Relaxed surfaces of AlCo2Fe2 (I4/mmm)

Miller indices refer to the conventional cell with roughly a = 2.9 Å, c = 14.2 Å. A slab's termination, or an adsorbate's site, needn't be the most stable one. Unless it was free, the lattice is the bulk crystal's, which may come from another functional.

A (001) slab (2 Al, 4 Co and 4 Fe atoms, net moment 17.2 μB), relaxed in r2SCAN with the first 4 atoms held:
10
Lattice="2.8402 0 0 0 2.8402 0 0 0 26.9717" pbc="T T F"
Fe 1.42 1.42 11.411
Co 0 0 12.745
Al 1.42 1.42 14.227
Co 0 0 15.709
Al 0 0 7.141
Co 1.42 1.42 8.512
Fe 0 0 9.898
Fe 1.42 1.42 17.028
Fe 0 0 18.592
Co 1.42 1.42 19.846
